Relaxed point defects in Zr3Ni6Al2 (R-3m)

Each is one defect in a periodic cell, named by the atoms that it adds and removes. Nearby atoms may have rearranged, and its site needn't be the most stable one. Unless it was free, the lattice is the bulk crystal's, which may come from another functional.

One Zr vacancy (Al14Ni42Zr20), relaxed in r2SCAN:
76
Lattice="10.3073 3.5706 0 -2.0615 -10.7117 0 8.2459 2.3804 -10.7639" pbc="T T T"
Zr 18.365 5.821 -10.754
Ni 6.174 -5.976 -9.641
Ni 8.21 -2.353 -9.586
Ni 10.31 1.224 -9.584
Ni 10.325 -5.944 -9.518
Ni 12.341 -2.405 -9.542
Ni 14.461 1.187 -9.484
Al 8.232 -7.153 -9.003
Al 6.186 -3.558 -8.983
Al 10.318 -3.573 -8.943
Al 14.403 -3.545 -8.944
Al 8.265 -0.018 -8.917
Al 12.359 0.011 -8.919
Al 14.413 3.56 -8.886
Ni 16.493 4.764 -8.685
Ni 8.231 -4.758 -8.219
Ni 10.297 -1.177 -8.192
Ni 14.424 -1.211 -8.194
Ni 12.379 2.383 -8.226
Ni 12.369 -4.756 -8.083
Ni 6.167 -1.185 -8.082
Ni 8.251 2.37 -8.061
Zr 6.183 -5.981 -6.975
Zr 8.21 -2.367 -6.953
Zr 10.313 -5.947 -6.935
Zr 12.323 -2.377 -6.927
Zr 14.445 1.139 -6.919
Zr 10.344 1.244 -6.943
Ni 4.121 -7.999 -6.596
Ni 4.861 0.427 -6.576
Ni 7.497 0.436 -6.588
Ni 8.248 -4.753 -5.549
Ni 4.091 -5.145 -5.422
Ni 12.279 -4.704 -5.44
Ni 6.107 -3.66 -5.367
Ni 6.203 -1.282 -5.425
Ni 9.988 -0.969 -5.43
Ni 12.376 -0.011 -5.402
Ni 8.31 2.417 -5.362
Ni 12.712 2.549 -5.421
Ni 8.367 -7.153 -5.342
Ni 10.256 -3.448 -5.344
Zr 6.14 1.182 -4.288
Zr 1.913 -5.864 -3.893
Zr 6.309 -5.886 -3.922
Zr 10.228 -5.868 -3.853
Zr 4.105 -2.526 -3.91
Zr 8.215 -2.491 -3.868
Zr 10.506 1.263 -3.938
Ni 4.101 -7.102 -2.796
Ni 4.094 -0.008 -2.758
Ni 8.275 -0.027 -2.792
Ni 8.28 -7.111 -2.566
Ni 2.063 -3.575 -2.582
Ni 6.187 -3.59 -2.587
Ni 10.271 -3.557 -2.558
Al 8.231 2.368 -2.289
Al 6.198 -1.171 -2.079
Al 2.068 -8.33 -2.046
Al 4.112 -4.808 -1.887
Al 10.263 -1.166 -1.864
Al 2.081 -1.15 -1.836
Al 8.244 -4.761 -1.743
Ni 6.203 1.208 -1.629
Ni 4.13 -2.37 -1.372
Ni 10.279 1.206 -1.39
Ni 2.077 -5.974 -1.293
Ni 6.171 -5.983 -1.346
Ni -0.007 -9.527 -1.158
Ni 8.222 -2.331 -1.195
Zr 4.229 -7.282 -0.084
Zr 4.256 0.032 -0.1
Zr 8.177 0.194 -0.08
Zr 0.054 -7.124 -0.022
Zr 2.049 -3.55 -0.03
Zr 6.12 -3.546 -0.029

One Ni vacancy (Al14Ni41Zr21), relaxed in r2SCAN:
76
Lattice="10.3073 3.5706 0 -2.0615 -10.7117 0 8.2459 2.3804 -10.7639" pbc="T T T"
Zr 8.281 -4.777 -10.759
Zr 10.311 -1.209 -10.757
Zr 8.27 2.38 -10.703
Ni 6.194 -5.968 -9.489
Ni 8.252 -2.375 -9.47
Ni 10.291 1.19 -9.454
Ni 14.427 1.188 -9.513
Ni 16.503 4.776 -9.523
Ni 10.296 -5.957 -9.442
Ni 12.374 -2.389 -9.429
Al 6.187 -3.561 -8.975
Al 14.423 3.565 -8.984
Al 10.304 -3.574 -8.85
Al 12.38 -0.005 -8.941
Al 8.227 -7.158 -8.79
Al 14.457 -3.587 -8.847
Al 8.239 0.022 -8.834
Ni 8.261 -4.754 -8.164
Ni 12.357 -4.756 -8.189
Ni 6.164 -1.204 -8.205
Ni 10.306 -1.22 -8.156
Ni 14.426 -1.167 -8.178
Ni 12.4 2.369 -8.172
Ni 8.247 2.379 -7.842
Zr 10.357 -5.974 -6.883
Zr 6.175 -5.752 -6.92
Zr 8.204 -2.391 -6.892
Zr 12.391 -2.367 -6.879
Zr 6.008 1.102 -6.937
Zr 10.473 1.073 -6.909
Zr 14.452 1.19 -6.877
Ni 4.827 -7.548 -5.464
Ni 7.617 -7.506 -5.493
Ni 8.242 -4.9 -5.453
Ni 8.242 0.807 -5.472
Ni 12.51 -4.683 -5.408
Ni 10.302 -3.564 -5.384
Ni 6.384 -1.07 -5.408
Ni 10.147 -1.099 -5.402
Ni 12.199 2.472 -5.407
Ni 4.138 -5.008 -5.348
Ni 6.145 -3.512 -5.271
Ni 4.1 -0.052 -5.282
Ni 12.445 -0.006 -5.284
Zr 1.988 -5.934 -3.891
Zr 10.276 -5.93 -3.885
Zr 4.125 -2.36 -3.861
Zr 8.248 -2.427 -3.869
Zr 6.252 -5.915 -3.84
Zr 6.135 1.171 -3.844
Zr 10.34 1.177 -3.84
Ni 4.125 -7.129 -2.69
Ni 8.233 -0.001 -2.664
Ni 8.247 -7.153 -2.573
Ni 2.061 -3.569 -2.595
Ni 6.198 -3.565 -2.588
Ni 10.29 -3.571 -2.602
Ni 4.103 0.009 -2.599
Al 2.059 -8.324 -1.91
Al 4.124 -4.759 -1.93
Al 2.059 -1.194 -1.867
Al 6.178 -1.187 -1.857
Al 10.295 -1.191 -1.878
Al 8.246 -4.763 -1.825
Al 8.238 2.384 -1.838
Ni -0.008 -9.52 -1.324
Ni 6.181 -5.96 -1.265
Ni 2.062 -5.95 -1.346
Ni 4.124 -2.382 -1.283
Ni 8.244 -2.373 -1.266
Ni 6.173 1.195 -1.254
Ni 10.306 1.192 -1.269
Zr 4.093 -7.106 -0.029
Zr 6.163 -3.596 0
Zr 4.078 0.015 -0.001
Zr 8.267 0.006 -0.03

One Al vacancy (Al13Ni42Zr21), relaxed in r2SCAN:
76
Lattice="10.3073 3.5706 0 -2.0615 -10.7117 0 8.2459 2.3804 -10.7639" pbc="T T T"
Ni 12.382 -2.392 -9.598
Ni 14.438 1.19 -9.586
Ni 10.324 -5.934 -9.544
Ni 8.243 -2.368 -9.5
Ni 10.286 1.207 -9.537
Ni 6.167 -5.971 -9.444
Ni 16.507 4.782 -9.36
Al 6.169 -3.554 -8.962
Al 10.319 -3.574 -9.003
Al 12.382 -0.001 -8.983
Al 8.237 -7.148 -8.916
Al 14.43 3.572 -8.889
Al 8.256 0.01 -8.779
Al 14.433 -3.552 -8.732
Ni 8.243 -4.776 -8.173
Ni 12.349 -4.744 -8.179
Ni 6.18 -1.203 -8.159
Ni 10.307 -1.194 -8.178
Ni 14.421 -1.178 -8.163
Ni 12.387 2.398 -8.181
Ni 8.265 2.386 -8.115
Zr 10.316 -5.9 -6.919
Zr 8.23 -2.476 -6.909
Zr 12.307 -2.35 -6.928
Zr 6.114 1.178 -6.853
Zr 10.394 1.2 -6.934
Zr 14.427 1.162 -6.928
Zr 6.224 -5.885 -6.828
Ni 4.065 -4.736 -5.472
Ni 6.187 -1.281 -5.503
Ni 10.312 -1.175 -5.512
Ni 8.276 2.403 -5.535
Ni 12.389 2.423 -5.498
Ni 12.393 -4.704 -5.45
Ni 8.231 0.006 -5.412
Ni 4.159 -7.099 -5.301
Ni 8.258 -7.11 -5.257
Ni 8.249 -4.745 -5.336
Ni 4.166 0.012 -5.266
Ni 6.149 -3.644 -5.174
Ni 10.306 -3.556 -5.248
Ni 12.348 0.049 -5.224
Zr 6.328 1.234 -3.85
Zr 10.183 1.263 -3.877
Zr 2.034 -5.915 -3.822
Zr 10.4 -5.947 -3.838
Zr 4.139 -2.346 -3.816
Zr 8.255 -2.277 -3.836
Zr 6.158 -6.163 -3.624
Ni 4.025 -7.152 -2.58
Ni 8.338 -7.145 -2.58
Ni 6.19 -3.581 -2.597
Ni 2.051 -3.536 -2.599
Ni 10.307 -3.538 -2.592
Ni 4.18 0.019 -2.597
Ni 8.259 0.019 -2.567
Al 8.25 -4.75 -1.991
Al 4.109 -4.75 -1.866
Al 2.034 -8.315 -1.798
Al 2.111 -1.175 -1.821
Al 6.201 -1.195 -1.782
Al 10.319 -1.181 -1.816
Ni 8.252 2.457 -1.813
Ni 10.314 1.235 -1.369
Ni 6.191 1.213 -1.333
Ni -0.034 -9.519 -1.249
Ni 2.084 -5.957 -1.157
Ni 4.151 -2.386 -1.182
Ni 8.245 -2.357 -1.231
Zr -0.059 -7.164 -0.002
Zr 4.306 -7.172 -0.038
Zr 8.116 -7.151 -0.005
Zr 6.232 -3.673 -0.012
Zr 2.017 -3.532 -0.005
Zr 4.135 0.038 -0.002
Zr 8.283 0.146 -0.009
